Relaxed surfaces of ThSTe (R3m)

Miller indices refer to the conventional cell with roughly a = 4.7 Å, c = 14.7 Å. A slab's termination, or an adsorbate's site, needn't be the most stable one. Unless it was free, the lattice is the bulk crystal's, which may come from another functional.

A (0001) slab (3 S, 3 Te and 3 Th atoms), relaxed in r2SCAN+rVV10 with the first 3 atoms held:
9
Lattice="4.5136 0 0 -2.2568 3.9089 0 0 0 29.1476" pbc="T T F"
S 0 2.606 13.188
Th 2.257 1.303 14.077
Te 0 0 15.96
S 0 0 7.429
Th 0 2.606 8.552
Te 2.257 1.303 10.356
S 2.257 1.303 18.753
Th 0 0 19.782
Te 0 2.606 21.592

A (10-17) slab (8 S, 8 Te and 8 Th atoms), relaxed in r2SCAN+rVV10 with the first 9 atoms held:
24
Lattice="4.5136 0 0 -2.2568 10.5883 0 0 0 30.5818" pbc="T T F"
Th 0 0.499 12.74
S 0 9.513 12.845
Te 0 5.944 13.766
Th 2.257 3.866 14.726
S 0 2.292 14.83
Te 2.257 9.311 15.752
Th 0 7.233 16.711
S 2.257 5.659 16.816
Te 2.257 2.09 17.737
Te 0.001 6.603 7.721
S 0 3.115 8.641
Th 2.257 4.556 8.864
Te 2.257 10.092 9.779
Th 0 7.972 10.481
S 2.256 6.391 10.891
Te 2.257 2.649 11.823
Th 0 0.042 18.808
S 0 8.911 19.058
Te -0.001 5.207 19.238
Th 2.256 3.51 20.577
S 0 2.008 20.964
Th 0 7.303 21.437
Te 2.257 9.372 21.937
S 2.257 5.698 22.276
